Relaxed structures from a DFT study of gaseous PHBr; name: bromohydridophosphorus

They can include metastable forms and fragments. An ion may have rearranged or come apart. Learned potentials proposed many of the starting structures.

The neutral form of PHBr (1 Br, 1 H and 1 P atoms, doublet), relaxed in ωB97X-D3(BJ):
3
pbc="F F F"
P -0.759 0.294 -0.192
H -0.634 -1.008 0.361
Br 1.394 0.714 -0.169

The cation of PHBr (1 Br, 1 H and 1 P atoms, charge +1, singlet), relaxed in ωB97X-D3(BJ):
3
pbc="F F F"
P -0.705 0.304 -0.195
H -0.624 -1.003 0.362
Br 1.329 0.699 -0.167

The anion of PHBr (1 Br, 1 H and 1 P atoms, charge -1, singlet), relaxed in ωB97X-D3(BJ):
3
pbc="F F F"
P -0.759 0.426 -0.201
H -0.81 -0.919 0.265
Br 1.569 0.493 -0.064
